Relaxed point defects in Mg3ZnO4 (Cm)

Each is one defect in a periodic cell, named by the atoms that it adds and removes. Nearby atoms may have rearranged, and its site needn't be the most stable one. Unless it was free, the lattice is the bulk crystal's, which may come from another functional.

One O vacancy (Mg60O79Zn20, charge +2), loosely relaxed in r2SCAN:
159
Lattice="-0.374 -8.1859 -9.8906 0.374 -8.1859 9.8906 -11.6561 -6.5487 0.0331" pbc="T T T"
O -6.207 -11.456 -8.788
O -3.485 -9.811 -8.389
Zn -4.462 -11.441 -7.825
Zn -10.52 -12.686 -7.663
Mg -7.559 -11.444 -7.371
Mg -1.796 -9.805 -7.394
O -7.495 -13.066 -6.263
O -1.667 -11.44 -6.314
O -7.523 -9.813 -6.283
O -1.681 -8.182 -6.309
O -4.821 -11.427 -5.886
O -4.836 -8.177 -5.875
O -10.668 -16.382 -5.824
O -10.669 -13.083 -5.825
Mg -5.784 -9.805 -5.356
Mg -11.639 -18.034 -5.262
Mg -11.628 -14.732 -5.308
Mg -5.759 -13.005 -5.268
Mg -11.642 -11.433 -5.258
Mg -8.903 -16.375 -4.894
Mg -8.902 -13.092 -4.896
Mg -3.081 -11.439 -4.944
Mg -8.926 -9.816 -4.913
Mg -3.093 -8.18 -4.932
O -3.183 -13.109 -3.904
O -3.1 -9.818 -3.853
O -3.105 -6.546 -3.85
O -8.969 -18.023 -3.835
O -8.955 -14.733 -3.837
O -8.948 -11.45 -3.828
O -8.949 -8.177 -3.814
O -6.247 -16.378 -3.395
O -6.233 -13.096 -3.388
O -0.42 -11.483 -3.4
O -6.203 -9.844 -3.432
O -0.384 -8.185 -3.425
O -6.227 -6.546 -3.404
O -0.391 -4.905 -3.389
Zn -1.434 -13.115 -2.894
Zn -1.367 -9.816 -2.861
Zn -7.166 -8.222 -2.915
Zn -1.371 -6.552 -2.861
Zn -1.388 -3.271 -2.877
Zn -7.214 -14.735 -2.846
Zn -7.206 -11.456 -2.843
Mg -10.334 -18.014 -2.415
Mg -4.521 -16.375 -2.436
Mg -10.317 -14.735 -2.411
Mg -4.503 -13.095 -2.428
Mg -10.311 -11.459 -2.408
Mg -4.478 -9.824 -2.449
Mg -10.365 -8.199 -2.447
Mg -4.484 -6.549 -2.446
O -4.449 -14.739 -1.363
O -4.43 -11.455 -1.358
O -4.413 -8.187 -1.362
O -4.423 -4.907 -1.366
O -10.265 -19.661 -1.335
O -10.258 -16.38 -1.334
O -10.249 -13.094 -1.329
O -10.252 -9.806 -1.333
O -1.76 -16.368 -0.955
O -1.782 -13.114 -0.951
O -7.588 -18.007 -0.913
O -7.583 -14.738 -0.915
O -7.58 -11.466 -0.911
O -1.743 -9.837 -0.925
O -7.541 -8.221 -0.935
O -1.748 -6.543 -0.921
O -1.76 -3.253 -0.936
Mg -8.404 -6.546 -0.806
Mg -8.534 -19.633 -0.406
Mg -8.529 -16.368 -0.391
Mg -2.734 -14.743 -0.422
Mg -8.521 -13.105 -0.388
Mg -2.708 -11.464 -0.412
Mg -8.519 -9.834 -0.405
Mg -2.681 -8.196 -0.427
Mg -2.694 -4.899 -0.432
Mg -5.838 -18.005 0.013
Mg -5.84 -14.739 0.019
Mg -11.653 -13.096 0.034
Mg -0.041 -13.086 -0.046
Mg -5.829 -11.467 0.015
Mg 0.001 -9.826 0.004
Mg -5.8 -8.204 0.014
Mg -5.809 -4.892 0.012
Mg -0.021 -3.282 -0.036
O -5.848 -16.374 1.103
O 0.003 -14.739 1.087
O -5.843 -13.102 1.1
O 0 -11.483 1.084
O -5.831 -9.829 1.101
O -0.005 -8.185 1.086
O -5.82 -6.547 1.075
O 0.014 -4.892 1.083
O 0.015 -1.624 1.089
O -8.913 -19.625 1.536
O -8.935 -16.36 1.539
O -3.119 -14.741 1.504
O -8.927 -13.11 1.54
O -3.103 -11.48 1.516
O -8.907 -9.837 1.536
O -3.099 -8.211 1.503
O -3.089 -4.881 1.503
Zn -3.971 -6.545 1.988
Zn -9.93 -17.941 2.102
Zn -4.109 -16.37 2.072
Zn -9.922 -14.732 2.097
Zn -4.103 -13.103 2.069
Zn -9.91 -11.524 2.101
Zn -4.081 -9.851 2.061
Zn -10.132 -8.581 2.227
Mg -7.213 -16.363 2.518
Mg -1.432 -14.743 2.499
Mg -7.205 -13.11 2.516
Mg -1.385 -11.476 2.492
Mg -7.179 -9.837 2.521
Mg -1.378 -8.203 2.485
Mg -1.367 -4.889 2.486
Mg -6.58 -6.546 2.837
O -7.153 -14.736 3.618
O -1.298 -13.114 3.585
O -7.159 -11.472 3.605
O -1.317 -9.835 3.571
O -7.126 -8.213 3.626
O -1.377 -6.544 3.556
O -4.651 -6.546 3.912
O -10.303 -18.015 4.038
O -10.322 -14.725 4.035
O -4.47 -13.11 4.012
O -10.323 -11.463 4.031
O -4.463 -9.855 3.999
Mg -11.297 -13.101 4.548
Mg -5.417 -11.48 4.53
Mg -11.256 -16.369 4.557
Mg -5.418 -14.738 4.55
Mg -5.389 -8.274 4.618
Mg -2.727 -13.106 4.948
Mg -2.72 -9.844 4.936
Mg -2.816 -6.548 4.887
Mg -8.571 -14.733 4.969
Mg -8.568 -11.472 4.97
O -2.741 -11.467 6.029
O -2.821 -8.176 5.986
O -8.58 -13.105 6.076
O -0.053 -9.806 6.446
O -0.06 -6.553 6.441
O -5.84 -11.434 6.452
Zn -6.798 -13.056 6.97
Zn -6.853 -9.83 7.043
Zn -1.065 -8.178 6.975
Mg -9.998 -13.079 7.439
Mg -4.119 -11.458 7.433
O -4.069 -9.828 8.524
O -9.87 -14.731 8.566
O -7.173 -13.055 8.951
Mg -2.352 -9.814 9.464
Mg 0.344 -8.183 9.863

One O vacancy (Mg60O79Zn20, charge +1, atomic moments summing to 0.4 μB), relaxed in r2SCAN:
159
Lattice="-0.374 -8.1859 -9.8906 0.374 -8.1859 9.8906 -11.6561 -6.5487 0.0331" pbc="T T T"
O -6.221 -11.463 -8.788
O -3.492 -9.817 -8.385
Zn -10.355 -13.052 -7.782
Zn -4.471 -11.447 -7.82
Mg -7.591 -11.454 -7.381
Mg -1.779 -9.814 -7.404
O -7.499 -13.064 -6.257
O -1.69 -11.448 -6.32
O -7.53 -9.82 -6.298
O -1.696 -8.184 -6.315
O -10.669 -16.366 -5.865
O -10.669 -13.1 -5.866
O -4.835 -11.432 -5.88
O -4.849 -8.178 -5.878
Mg -5.799 -9.806 -5.352
Mg -11.629 -18.012 -5.326
Mg -11.632 -14.732 -5.328
Mg -5.769 -13.026 -5.282
Mg -11.632 -11.454 -5.323
Mg -8.927 -16.375 -4.911
Mg -8.927 -13.093 -4.911
Mg -3.09 -11.444 -4.944
Mg -8.93 -9.82 -4.923
Mg -3.103 -8.181 -4.94
O -3.165 -13.107 -3.891
O -3.112 -9.817 -3.855
O -3.115 -6.548 -3.854
O -8.966 -18.015 -3.841
O -8.948 -14.734 -3.844
O -8.951 -11.456 -3.837
O -8.955 -8.182 -3.836
O -6.24 -16.383 -3.392
O -6.231 -13.093 -3.391
O -0.413 -11.469 -3.443
O -6.222 -9.828 -3.424
O -0.387 -8.183 -3.441
O -6.223 -6.55 -3.414
O -0.391 -4.909 -3.435
Zn -1.409 -13.103 -2.896
Zn -1.37 -9.817 -2.878
Zn -7.197 -8.195 -2.885
Zn -1.372 -6.548 -2.879
Zn -1.378 -3.275 -2.882
Zn -7.21 -14.737 -2.849
Zn -7.211 -11.453 -2.849
Mg -4.492 -9.826 -2.451
Mg -10.341 -18.011 -2.431
Mg -4.507 -16.374 -2.437
Mg -10.321 -14.733 -2.425
Mg -4.5 -13.097 -2.433
Mg -10.324 -11.461 -2.426
Mg -10.346 -8.189 -2.445
Mg -4.49 -6.549 -2.448
O -4.439 -14.737 -1.357
O -4.43 -11.458 -1.357
O -4.424 -8.188 -1.363
O -4.429 -4.908 -1.364
O -10.267 -19.652 -1.346
O -10.259 -16.376 -1.346
O -10.255 -13.095 -1.34
O -10.258 -9.814 -1.345
O -1.772 -16.372 -0.961
O -1.77 -13.104 -0.952
O -7.593 -18.02 -0.911
O -7.591 -14.737 -0.915
O -7.585 -11.453 -0.909
O -1.745 -9.827 -0.939
O -7.574 -8.191 -0.924
O -1.749 -6.546 -0.936
O -1.749 -3.267 -0.94
Mg -8.497 -6.551 -0.526
Mg -8.543 -19.649 -0.399
Mg -8.533 -16.376 -0.393
Mg -2.718 -14.735 -0.415
Mg -8.528 -13.096 -0.391
Mg -2.702 -11.458 -0.414
Mg -8.533 -9.821 -0.396
Mg -2.689 -8.19 -0.425
Mg -2.695 -4.905 -0.428
Mg -5.839 -18.011 0.012
Mg -5.841 -14.735 0.014
Mg -0.023 -13.095 -0.025
Mg -5.831 -11.46 0.015
Mg 0.001 -9.825 -0.003
Mg -5.821 -8.198 0.003
Mg 0 -6.547 -0.003
Mg -5.825 -4.898 0.004
Mg -0.006 -3.274 -0.016
O -5.85 -16.375 1.095
O -0.012 -14.744 1.074
O -5.848 -13.097 1.097
O -0.014 -11.473 1.075
O -5.847 -9.819 1.101
O -0.012 -8.186 1.079
O -5.831 -6.548 1.077
O -0.006 -4.9 1.077
O -0.002 -1.622 1.078
O -8.951 -19.681 1.538
O -8.953 -16.38 1.535
O -3.121 -14.738 1.51
O -8.949 -13.089 1.535
O -3.118 -11.467 1.512
O -8.949 -9.785 1.54
O -3.11 -8.201 1.508
O -3.108 -4.894 1.506
Zn -4.018 -6.548 2.014
Zn -9.933 -18.007 2.091
Zn -4.108 -16.37 2.071
Zn -9.926 -14.732 2.088
Zn -4.105 -13.1 2.072
Zn -9.925 -11.463 2.092
Zn -4.096 -9.837 2.07
Zn -9.969 -8.219 2.112
Mg -7.223 -16.368 2.505
Mg -1.41 -14.737 2.49
Mg -7.221 -13.101 2.506
Mg -1.392 -11.469 2.485
Mg -7.214 -9.827 2.512
Mg -1.382 -8.197 2.484
Mg -1.381 -4.896 2.482
Mg -6.767 -6.547 2.754
O -7.163 -14.735 3.598
O -1.322 -13.105 3.577
O -7.165 -11.463 3.593
O -1.325 -9.831 3.57
O -7.126 -8.215 3.634
O -1.373 -6.544 3.562
O -4.624 -6.547 3.935
O -10.304 -18.013 4.031
O -10.323 -14.728 4.028
O -4.479 -13.106 4.013
O -10.321 -11.463 4.027
O -4.47 -9.852 4.01
Mg -5.432 -14.735 4.543
Mg -11.288 -13.098 4.547
Mg -5.432 -11.479 4.538
Mg -11.257 -16.373 4.551
Mg -5.396 -8.255 4.609
Mg -2.732 -13.101 4.949
Mg -2.723 -9.839 4.941
Mg -2.806 -6.546 4.899
Mg -8.572 -14.731 4.962
Mg -8.569 -11.468 4.965
O -2.745 -11.464 6.034
O -2.801 -8.175 5.994
O -8.58 -13.101 6.06
O -0.042 -9.811 6.444
O -0.044 -6.548 6.443
O -5.855 -11.461 6.466
Zn -6.825 -13.095 7.011
Zn -6.85 -9.838 7.039
Zn -1.042 -8.175 6.976
Mg -9.976 -13.089 7.443
Mg -4.126 -11.458 7.436
O -4.064 -9.826 8.531
O -9.883 -14.732 8.554
O -7.204 -13.093 8.971
Mg -2.34 -9.827 9.468
Mg 0.341 -8.185 9.86
